Relaxed structures from a DFT study of Cd on Rh's site at the intrinsic stacking fault on (111) in Rh (Fm-3m)

They can include metastable forms and reference structures, such as a clean host or a free molecule. Learned potentials proposed many of the starting structures, and made any amorphous part.

A guest at one site (CdRh131), relaxed in r2SCAN:
132
Lattice="8.0634 -4.6554 0 0 9.3109 0 0 0 24.1441" pbc="T T T"
Rh 5.375 -3.103 2.188
Rh 1.344 -0.776 2.188
Rh 4.033 -0.776 2.189
Rh 6.718 -0.776 2.188
Rh 0 1.552 2.188
Rh 2.688 1.552 2.188
Rh 5.377 1.553 2.188
Rh 1.344 3.881 2.189
Rh 4.033 3.88 2.188
Rh 6.719 3.879 2.189
Rh 0 6.206 2.188
Rh 2.687 6.206 2.188
Rh 2.689 -1.551 4.376
Rh 5.378 -1.553 4.385
Rh 1.344 0.776 4.384
Rh 4.031 0.774 4.376
Rh 6.72 0.776 4.38
Rh 0.001 3.104 4.376
Rh 2.686 3.104 4.376
Rh 5.373 3.102 4.385
Rh 8.062 3.105 4.376
Rh 1.344 5.434 4.385
Rh 4.032 5.431 4.38
Rh 6.72 5.43 4.376
Rh 6.708 -2.321 6.562
Rh 2.689 0 6.574
Rh 5.373 0.003 6.576
Rh 8.062 -0.003 6.576
Rh 1.344 2.329 6.574
Rh 4.043 2.334 6.562
Rh 6.723 2.328 6.576
Rh 2.689 4.652 6.576
Rh 5.378 4.658 6.576
Rh 8.063 4.655 6.574
Rh 1.344 6.97 6.562
Rh 4.028 6.984 6.576
Rh 8.041 -3.09 8.733
Rh 2.711 1.565 8.733
Rh 1.344 8.508 8.733
Rh 5.374 -3.101 8.767
Rh 4.021 -0.77 8.775
Rh 6.717 -0.776 8.767
Rh 5.377 1.554 8.767
Rh 1.344 3.867 8.775
Rh 4.035 3.88 8.767
Rh 6.73 3.886 8.775
Rh 0.001 6.205 8.767
Rh 2.686 6.205 8.767
Rh 5.379 -1.554 10.967
Rh 8.044 -1.509 10.966
Cd 1.344 0.776 10.975
Rh 4.079 0.771 10.966
Rh 6.72 0.776 10.963
Rh 2.707 3.147 10.966
Rh 5.373 3.102 10.967
Rh 8.036 3.065 10.966
Rh 1.344 5.435 10.967
Rh 4.032 5.431 10.963
Rh 6.673 5.426 10.966
Rh 2.715 7.721 10.966
Rh 8.035 -3.087 13.215
Rh 4.025 -0.772 13.178
Rh 6.719 -0.774 13.184
Rh 2.716 1.568 13.215
Rh 5.378 1.551 13.184
Rh 8.062 1.55 13.184
Rh 1.344 3.872 13.178
Rh 4.032 3.882 13.184
Rh 6.726 3.883 13.178
Rh 2.689 6.206 13.184
Rh 5.374 6.207 13.184
Rh 1.344 8.502 13.215
Rh 2.692 -1.554 15.38
Rh 5.375 -1.551 15.372
Rh 1.344 0.776 15.361
Rh 4.035 0.774 15.38
Rh 6.72 0.776 15.376
Rh 0 3.108 15.38
Rh 2.688 3.108 15.38
Rh 5.377 3.104 15.372
Rh 8.06 3.102 15.38
Rh 1.344 5.43 15.372
Rh 4.032 5.431 15.376
Rh 6.716 5.429 15.38
Rh 4.032 -2.327 17.564
Rh 6.718 -2.327 17.567
Rh 0.002 0.001 17.564
Rh 2.686 0.001 17.564
Rh 5.375 0 17.564
Rh 1.344 2.326 17.564
Rh 4.034 2.329 17.567
Rh 6.719 2.328 17.564
Rh 0.001 4.655 17.564
Rh 2.687 4.655 17.564
Rh 5.376 4.655 17.564
Rh 1.344 6.981 17.567
Rh 5.376 -3.104 19.759
Rh 1.344 -0.776 19.759
Rh 4.032 -0.776 19.758
Rh 6.72 -0.776 19.759
Rh 0 1.552 19.759
Rh 2.687 1.552 19.759
Rh 5.375 1.551 19.759
Rh 1.344 3.88 19.758
Rh 4.031 3.88 19.759
Rh 6.719 3.879 19.758
Rh 0 6.208 19.759
Rh 2.688 6.208 19.759
Rh 6.719 -3.88 21.95
Rh 2.688 -1.552 21.95
Rh 4.032 0.775 21.95
Rh 6.72 0.776 21.95
Rh 0 3.104 21.95
Rh 2.688 3.104 21.95
Rh 4.032 5.431 21.95
Rh -0.001 7.759 21.95
Rh 5.375 -1.551 21.95
Rh 1.344 0.776 21.95
Rh 5.376 3.104 21.95
Rh 1.344 5.43 21.95
Rh 4.032 -2.327 24.141
Rh 6.719 -2.327 24.141
Rh 0.001 0 24.14
Rh 2.687 0 24.14
Rh 5.375 0 24.141
Rh 1.344 2.327 24.14
Rh 4.032 2.328 24.141
Rh 6.719 2.328 24.141
Rh 0 4.655 24.141
Rh 2.687 4.655 24.141
Rh 5.376 4.655 24.141
Rh 1.344 6.983 24.141

A guest at one site (CdRh131), relaxed in r2SCAN:
132
Lattice="8.0634 -4.6554 0 0 9.3109 0 0 0 24.1441" pbc="T T T"
Rh 5.376 -3.104 2.187
Rh 8.062 -3.105 2.182
Rh 4.033 -0.776 2.182
Rh 6.722 -0.777 2.191
Rh 2.688 1.552 2.185
Rh 5.377 1.551 2.182
Rh 1.344 3.881 2.182
Rh 4.031 3.881 2.182
Rh 6.717 3.878 2.191
Rh 0 6.207 2.187
Rh 2.688 6.21 2.191
Rh 1.342 8.535 2.182
Rh 6.722 -3.877 4.381
Rh 5.372 -1.551 4.381
Rh 8.055 -1.547 4.365
Rh 1.344 0.776 4.373
Rh 4.032 0.776 4.373
Rh 6.717 0.779 4.381
Rh 2.688 3.104 4.373
Rh 5.384 3.109 4.365
Rh 1.343 5.428 4.381
Rh 4.033 5.428 4.381
Rh 2.688 7.749 4.365
Rh 0.004 7.76 4.381
Rh 2.688 -0.032 6.533
Rh 1.316 2.344 6.533
Rh 4.06 2.344 6.533
Rh 6.716 -2.324 6.577
Rh 0.011 0.006 6.587
Rh 5.365 0.006 6.587
Rh 8.058 0.001 6.577
Rh 6.723 2.332 6.577
Rh 2.688 4.643 6.587
Rh 5.381 4.657 6.577
Rh 1.346 6.978 6.577
Rh 4.03 6.978 6.577
Rh 5.376 -3.104 8.773
Rh 8.022 -3.103 8.778
Rh 4.052 -0.812 8.778
Rh 6.719 -0.776 8.778
Cd 2.688 1.552 8.768
Rh 5.417 1.553 8.778
Rh 1.323 3.915 8.778
Rh 4.053 3.915 8.778
Rh 6.72 3.88 8.778
Rh 0 6.207 8.773
Rh 2.688 6.207 8.778
Rh 1.324 8.499 8.778
Rh 5.377 -1.553 10.972
Rh 2.688 -1.545 10.966
Rh 1.321 0.763 11.014
Rh 4.054 0.763 11.014
Rh 6.721 0.775 10.972
Rh 0.006 3.1 10.966
Rh 2.688 3.13 11.014
Rh 5.37 3.1 10.966
Rh 8.062 3.102 10.972
Rh 1.343 5.433 10.972
Rh 4.032 5.433 10.972
Rh 6.718 5.431 10.972
Rh 5.376 -3.104 13.184
Rh 8.058 -3.101 13.19
Rh 4.032 -0.782 13.19
Rh 6.718 -0.775 13.181
Rh 2.688 1.552 13.177
Rh 5.381 1.555 13.19
Rh 1.339 3.883 13.19
Rh 4.037 3.883 13.19
Rh 6.721 3.88 13.181
Rh 0 6.207 13.184
Rh 2.688 6.206 13.181
Rh 1.344 8.529 13.19
Rh 6.719 -3.88 15.372
Rh 2.688 -1.552 15.374
Rh 5.376 -1.553 15.372
Rh 1.344 0.776 15.373
Rh 4.032 0.776 15.373
Rh 6.72 0.776 15.372
Rh 0 3.104 15.374
Rh 2.688 3.103 15.373
Rh 5.376 3.104 15.374
Rh 1.343 5.432 15.372
Rh 4.032 5.432 15.372
Rh 0 7.758 15.372
Rh 4.032 -2.327 17.562
Rh 6.72 -2.328 17.562
Rh 0 0 17.561
Rh 2.688 0 17.561
Rh 5.376 0 17.561
Rh 1.344 2.328 17.561
Rh 4.032 2.328 17.561
Rh 6.719 2.327 17.562
Rh 0.001 4.655 17.562
Rh 2.688 4.656 17.561
Rh 5.375 4.655 17.562
Rh 1.344 6.984 17.562
Rh 5.376 -3.104 19.756
Rh 1.344 -0.776 19.755
Rh 4.032 -0.777 19.755
Rh 6.719 -0.776 19.756
Rh 0 1.552 19.755
Rh 2.688 1.552 19.756
Rh 5.376 1.552 19.755
Rh 1.343 3.88 19.755
Rh 4.032 3.88 19.755
Rh 6.72 3.88 19.756
Rh 0 6.207 19.756
Rh 2.688 6.207 19.756
Rh 6.72 -3.879 21.948
Rh 2.688 -1.552 21.947
Rh 5.375 -1.552 21.948
Rh 1.344 0.776 21.945
Rh 4.031 0.776 21.945
Rh 6.719 0.776 21.948
Rh 0 3.104 21.947
Rh 2.688 3.103 21.945
Rh 5.376 3.104 21.947
Rh 1.344 5.431 21.948
Rh 4.032 5.431 21.948
Rh 0 7.759 21.948
Rh 4.031 -2.328 24.139
Rh 6.719 -2.327 24.139
Rh 0 0 24.138
Rh 2.688 0 24.137
Rh 5.376 0 24.138
Rh 1.344 2.328 24.137
Rh 4.032 2.328 24.137
Rh 6.72 2.328 24.139
Rh -0.001 4.655 24.139
Rh 2.688 4.656 24.138
Rh 5.376 4.655 24.139
Rh 1.344 6.983 24.139

A guest at one site (CdRh131), relaxed in r2SCAN:
132
Lattice="8.0634 -4.6554 0 0 9.3109 0 0 0 24.1441" pbc="T T T"
Rh 5.367 -3.099 2.172
Rh 1.345 -0.777 2.18
Rh 4.029 -0.772 2.186
Rh 6.718 -0.78 2.186
Rh 0 1.553 2.18
Rh 2.696 1.557 2.172
Rh 5.38 1.552 2.186
Rh 1.346 3.876 2.186
Rh 4.034 3.883 2.186
Rh 6.718 3.879 2.18
Rh 0 6.198 2.172
Rh 2.684 6.207 2.186
Rh 6.695 -3.865 4.338
Rh 1.368 0.79 4.338
Rh 0 7.731 4.338
Rh 5.371 -1.551 4.38
Rh 2.678 -1.546 4.389
Rh 4.035 0.78 4.38
Rh 6.721 0.772 4.38
Rh 0 3.092 4.389
Rh 2.692 3.104 4.38
Rh 5.385 3.109 4.389
Rh 1.342 5.427 4.38
Rh 4.029 5.435 4.38
Rh 4.031 -2.328 6.584
Rh 6.697 -2.289 6.584
Cd 0 0 6.58
Rh 2.733 0 6.584
Rh 5.376 0 6.583
Rh 4.032 2.328 6.584
Rh 6.697 2.289 6.584
Rh 1.367 2.367 6.584
Rh 0 4.655 6.584
Rh 2.688 4.655 6.583
Rh 5.331 4.656 6.584
Rh 1.366 6.944 6.584
Rh 5.385 -3.109 8.773
Rh 1.366 -0.788 8.827
Rh 4.035 -0.781 8.782
Rh 6.722 -0.771 8.782
Rh 2.679 1.547 8.773
Rh 0 1.577 8.827
Rh 5.37 1.552 8.782
Rh 1.341 3.884 8.782
Rh 4.029 3.875 8.782
Rh 6.698 3.867 8.827
Rh 0 6.218 8.773
Rh 2.693 6.207 8.782
Rh 6.716 -3.878 10.982
Rh 2.696 -1.556 10.989
Rh 5.38 -1.551 10.969
Rh 1.347 0.778 10.982
Rh 4.03 0.772 10.969
Rh 6.717 0.779 10.969
Rh 0 3.113 10.989
Rh 2.684 3.104 10.969
Rh 5.368 3.099 10.989
Rh 1.346 5.435 10.969
Rh 4.034 5.428 10.969
Rh 0 7.755 10.982
Rh 5.373 -3.102 13.183
Rh 1.345 -0.777 13.185
Rh 4.032 -0.775 13.181
Rh 6.719 -0.776 13.181
Rh 0 1.553 13.185
Rh 2.69 1.553 13.183
Rh 5.376 1.551 13.181
Rh 1.344 3.88 13.181
Rh 4.031 3.88 13.181
Rh 6.718 3.879 13.185
Rh 0 6.204 13.183
Rh 2.688 6.207 13.181
Rh 6.719 -3.879 15.368
Rh 2.689 -1.553 15.37
Rh 5.377 -1.552 15.369
Rh 1.344 0.776 15.368
Rh 4.031 0.775 15.369
Rh 6.719 0.777 15.369
Rh 0 3.105 15.37
Rh 2.686 3.104 15.369
Rh 5.374 3.103 15.37
Rh 1.345 5.432 15.369
Rh 4.032 5.43 15.369
Rh 0 7.759 15.368
Rh 4.031 -2.327 17.56
Rh 6.719 -2.328 17.558
Rh 0 0 17.557
Rh 2.688 0 17.558
Rh 5.376 0 17.558
Rh 1.344 2.327 17.558
Rh 4.032 2.328 17.56
Rh 6.72 2.328 17.558
Rh 0 4.655 17.56
Rh 2.688 4.655 17.558
Rh 5.376 4.656 17.558
Rh 1.344 6.983 17.558
Rh 5.376 -3.104 19.753
Rh 1.344 -0.776 19.75
Rh 4.032 -0.776 19.753
Rh 6.72 -0.776 19.753
Rh 0 1.551 19.75
Rh 2.688 1.552 19.753
Rh 5.376 1.552 19.753
Rh 1.344 3.879 19.753
Rh 4.032 3.88 19.753
Rh 6.72 3.88 19.75
Rh 0 6.207 19.753
Rh 2.688 6.207 19.753
Rh 6.72 -3.88 21.944
Rh 2.687 -1.552 21.944
Rh 5.374 -1.551 21.944
Rh 1.344 0.776 21.944
Rh 4.033 0.777 21.944
Rh 6.72 0.775 21.944
Rh 0 3.103 21.944
Rh 2.689 3.104 21.944
Rh 5.376 3.104 21.944
Rh 1.344 5.43 21.944
Rh 4.031 5.432 21.944
Rh 0 7.759 21.944
Rh 4.034 -2.329 24.141
Rh 6.72 -2.327 24.132
Rh 0 0 24.137
Rh 2.688 -0.001 24.132
Rh 5.376 0 24.136
Rh 1.343 2.328 24.132
Rh 4.03 2.326 24.141
Rh 6.719 2.328 24.132
Rh 0 4.658 24.141
Rh 2.688 4.655 24.136
Rh 5.375 4.654 24.132
Rh 1.345 6.983 24.132

A guest at one site (CdRh131), relaxed in r2SCAN:
132
Lattice="8.0634 -4.6554 0 0 9.3109 0 0 0 24.1441" pbc="T T T"
Rh 0.01 0.006 0
Rh 5.366 0.006 0
Rh 2.688 4.644 0
Rh 5.376 -3.104 2.192
Rh 8.019 -3.104 2.192
Rh 4.054 -0.814 2.192
Rh 6.72 -0.776 2.192
Cd 2.688 1.552 2.194
Rh 5.42 1.552 2.192
Rh 1.322 3.918 2.192
Rh 4.054 3.918 2.192
Rh 6.719 3.879 2.192
Rh 0 6.207 2.192
Rh 2.688 6.208 2.192
Rh 1.322 8.497 2.192
Rh 5.381 -1.553 4.394
Rh 2.688 -1.541 4.385
Rh 1.319 0.761 4.436
Rh 4.057 0.761 4.436
Rh 6.723 0.772 4.394
Rh 0.01 3.098 4.385
Rh 2.688 3.133 4.436
Rh 5.366 3.098 4.385
Rh 8.058 3.103 4.394
Rh 1.346 5.436 4.394
Rh 4.03 5.436 4.394
Rh 6.716 5.427 4.394
Rh 4.034 -2.323 6.59
Rh 6.722 -2.332 6.59
Rh 2.688 -0.001 6.597
Rh 5.383 -0.004 6.606
Rh 1.343 2.328 6.597
Rh 4.033 2.328 6.597
Rh 6.717 2.324 6.59
Rh 0.005 4.655 6.59
Rh 2.688 4.664 6.606
Rh 5.371 4.655 6.59
Rh 8.056 4.651 6.606
Rh 1.342 6.988 6.59
Rh 5.376 -3.104 8.782
Rh 1.345 -0.777 8.787
Rh 4.031 -0.777 8.787
Rh 6.718 -0.775 8.777
Rh -0.001 1.553 8.787
Rh 2.688 1.552 8.782
Rh 5.376 1.553 8.787
Rh 1.342 3.879 8.787
Rh 4.033 3.879 8.787
Rh 6.721 3.881 8.777
Rh 0 6.207 8.782
Rh 2.688 6.205 8.777
Rh 6.719 -3.88 10.97
Rh 2.688 -1.551 10.969
Rh 5.376 -1.552 10.97
Rh 1.344 0.776 10.97
Rh 4.032 0.776 10.97
Rh 6.72 0.776 10.97
Rh 0.001 3.103 10.969
Rh 2.688 3.104 10.97
Rh 5.374 3.103 10.969
Rh 1.344 5.432 10.97
Rh 4.032 5.432 10.97
Rh -0.001 7.758 10.97
Rh 5.376 -3.104 13.175
Rh 1.343 -0.776 13.177
Rh 4.032 -0.776 13.177
Rh 6.719 -0.776 13.178
Rh 0 1.551 13.177
Rh 2.688 1.552 13.175
Rh 5.376 1.551 13.177
Rh 1.344 3.88 13.177
Rh 4.032 3.88 13.177
Rh 6.72 3.88 13.178
Rh 0 6.207 13.175
Rh 2.688 6.207 13.178
Rh 6.719 -3.88 15.364
Rh 2.688 -1.552 15.363
Rh 5.376 -1.552 15.364
Rh 1.345 0.776 15.361
Rh 4.031 0.776 15.361
Rh 6.72 0.775 15.364
Rh 0 3.104 15.363
Rh 2.688 3.103 15.361
Rh 5.376 3.104 15.363
Rh 1.344 5.432 15.364
Rh 4.032 5.432 15.364
Rh -0.001 7.759 15.364
Rh 4.031 -2.328 17.552
Rh 6.719 -2.327 17.552
Rh 0.001 0.001 17.553
Rh 2.688 0 17.552
Rh 5.375 0.001 17.553
Rh 1.344 2.328 17.552
Rh 4.032 2.328 17.552
Rh 6.72 2.328 17.552
Rh -0.001 4.656 17.552
Rh 2.688 4.654 17.553
Rh 5.376 4.656 17.552
Rh 1.344 6.983 17.552
Rh 5.376 -3.104 19.747
Rh 1.343 -0.776 19.743
Rh 4.033 -0.776 19.743
Rh -0.001 1.551 19.743
Rh 2.688 1.552 19.748
Rh 5.376 1.551 19.743
Rh 1.344 3.881 19.743
Rh 4.031 3.881 19.743
Rh 0 6.207 19.747
Rh 6.722 -0.777 19.753
Rh 6.718 3.878 19.753
Rh 2.688 6.21 19.753
Rh 6.723 -3.876 21.943
Rh 5.371 -1.551 21.943
Rh 8.055 -1.547 21.927
Rh 1.343 0.776 21.936
Rh 4.032 0.776 21.936
Rh 6.716 0.78 21.943
Rh 2.688 3.104 21.936
Rh 5.384 3.109 21.927
Rh 1.342 5.427 21.943
Rh 4.033 5.427 21.943
Rh 2.688 7.749 21.927
Rh 0.005 7.76 21.943
Rh 6.716 -2.324 24.135
Rh 2.688 -0.028 24.095
Rh 8.059 0.001 24.135
Rh 1.32 2.342 24.095
Rh 4.056 2.342 24.095
Rh 6.723 2.332 24.135
Rh 5.38 4.656 24.135
Rh 1.346 6.979 24.135
Rh 4.03 6.979 24.135

A guest at one site (CdRh131), relaxed in r2SCAN:
132
Lattice="8.0634 -4.6554 0 0 9.3109 0 0 0 24.1441" pbc="T T T"
Rh 4.032 -2.328 -0.002
Rh 6.697 -2.289 -0.002
Cd 0 0 -0.002
Rh 2.733 0 -0.002
Rh 5.376 0 -0.002
Rh 4.032 2.328 -0.002
Rh 6.697 2.289 -0.002
Rh 1.366 2.367 -0.002
Rh 0 4.655 -0.002
Rh 2.688 4.655 -0.002
Rh 5.331 4.655 -0.002
Rh 1.366 6.944 -0.002
Rh 5.386 -3.109 2.19
Rh 1.367 -0.789 2.242
Rh 4.034 -0.78 2.199
Rh 6.722 -0.772 2.199
Rh 2.678 1.546 2.19
Rh 0 1.579 2.242
Rh 5.371 1.551 2.199
Rh 1.342 3.884 2.199
Rh 4.029 3.876 2.199
Rh 6.696 3.866 2.242
Rh 0 6.219 2.19
Rh 2.693 6.207 2.199
Rh 6.718 -3.879 4.4
Rh 2.697 -1.557 4.408
Rh 5.38 -1.552 4.392
Rh 1.345 0.777 4.4
Rh 4.029 0.772 4.392
Rh 6.718 0.78 4.392
Rh 0 3.115 4.408
Rh 2.683 3.103 4.392
Rh 5.366 3.098 4.408
Rh 1.346 5.436 4.392
Rh 4.035 5.428 4.392
Rh 0 7.758 4.4
Rh 4.029 -2.326 6.585
Rh 6.719 -2.328 6.595
Rh 0 0 6.59
Rh 2.688 0.001 6.595
Rh 5.376 0 6.59
Rh 1.345 2.328 6.595
Rh 4.034 2.329 6.585
Rh 6.72 2.327 6.595
Rh 0 4.653 6.585
Rh 2.688 4.655 6.59
Rh 5.375 4.656 6.595
Rh 1.343 6.982 6.595
Rh 5.375 -3.103 8.78
Rh 1.344 -0.776 8.781
Rh 4.032 -0.777 8.78
Rh 6.72 -0.775 8.78
Rh 0 1.551 8.781
Rh 2.689 1.552 8.78
Rh 5.375 1.552 8.78
Rh 1.344 3.88 8.78
Rh 4.031 3.879 8.78
Rh 6.72 3.88 8.781
Rh 0 6.206 8.78
Rh 2.689 6.207 8.78
Rh 6.72 -3.88 10.968
Rh 2.688 -1.552 10.967
Rh 5.376 -1.552 10.966
Rh 1.343 0.776 10.968
Rh 4.032 0.776 10.966
Rh 6.72 0.776 10.966
Rh 0 3.104 10.967
Rh 2.688 3.103 10.966
Rh 5.376 3.104 10.967
Rh 1.344 5.431 10.966
Rh 4.032 5.431 10.966
Rh 0 7.76 10.968
Rh 5.376 -3.104 13.174
Rh 1.343 -0.776 13.172
Rh 4.032 -0.776 13.174
Rh 6.72 -0.776 13.174
Rh 0 1.551 13.172
Rh 2.688 1.552 13.174
Rh 5.376 1.552 13.174
Rh 1.344 3.879 13.174
Rh 4.032 3.88 13.174
Rh 6.72 3.88 13.172
Rh 0 6.207 13.174
Rh 2.688 6.207 13.174
Rh 6.72 -3.88 15.36
Rh 2.689 -1.552 15.361
Rh 5.375 -1.552 15.361
Rh 1.344 0.776 15.36
Rh 4.032 0.777 15.361
Rh 6.72 0.775 15.361
Rh 0 3.105 15.361
Rh 2.689 3.104 15.361
Rh 5.375 3.103 15.361
Rh 1.344 5.43 15.361
Rh 4.031 5.432 15.361
Rh 0 7.759 15.36
Rh 6.72 -2.327 17.546
Rh 2.688 -0.001 17.546
Rh 1.343 2.328 17.546
Rh 6.719 2.328 17.546
Rh 5.375 4.655 17.546
Rh 1.345 6.983 17.546
Rh 4.034 -2.329 17.556
Rh 0 0 17.551
Rh 5.376 0 17.55
Rh 4.029 2.326 17.556
Rh 0 4.658 17.556
Rh 2.688 4.655 17.55
Rh 5.366 -3.098 19.733
Rh 1.345 -0.777 19.741
Rh 4.029 -0.772 19.748
Rh 6.718 -0.78 19.748
Rh 0 1.553 19.741
Rh 2.697 1.557 19.733
Rh 5.38 1.552 19.748
Rh 1.346 3.875 19.748
Rh 4.035 3.883 19.748
Rh 6.718 3.879 19.741
Rh 0 6.196 19.733
Rh 2.683 6.208 19.748
Rh 6.696 -3.866 21.899
Rh 5.371 -1.551 21.941
Rh 1.367 0.789 21.899
Rh 4.034 0.78 21.941
Rh 6.722 0.772 21.941
Rh 2.693 3.104 21.941
Rh 1.342 5.427 21.941
Rh 4.029 5.435 21.941
Rh 0 7.732 21.899
Rh 2.678 -1.546 21.951
Rh 0 3.092 21.951
Rh 5.386 3.109 21.951
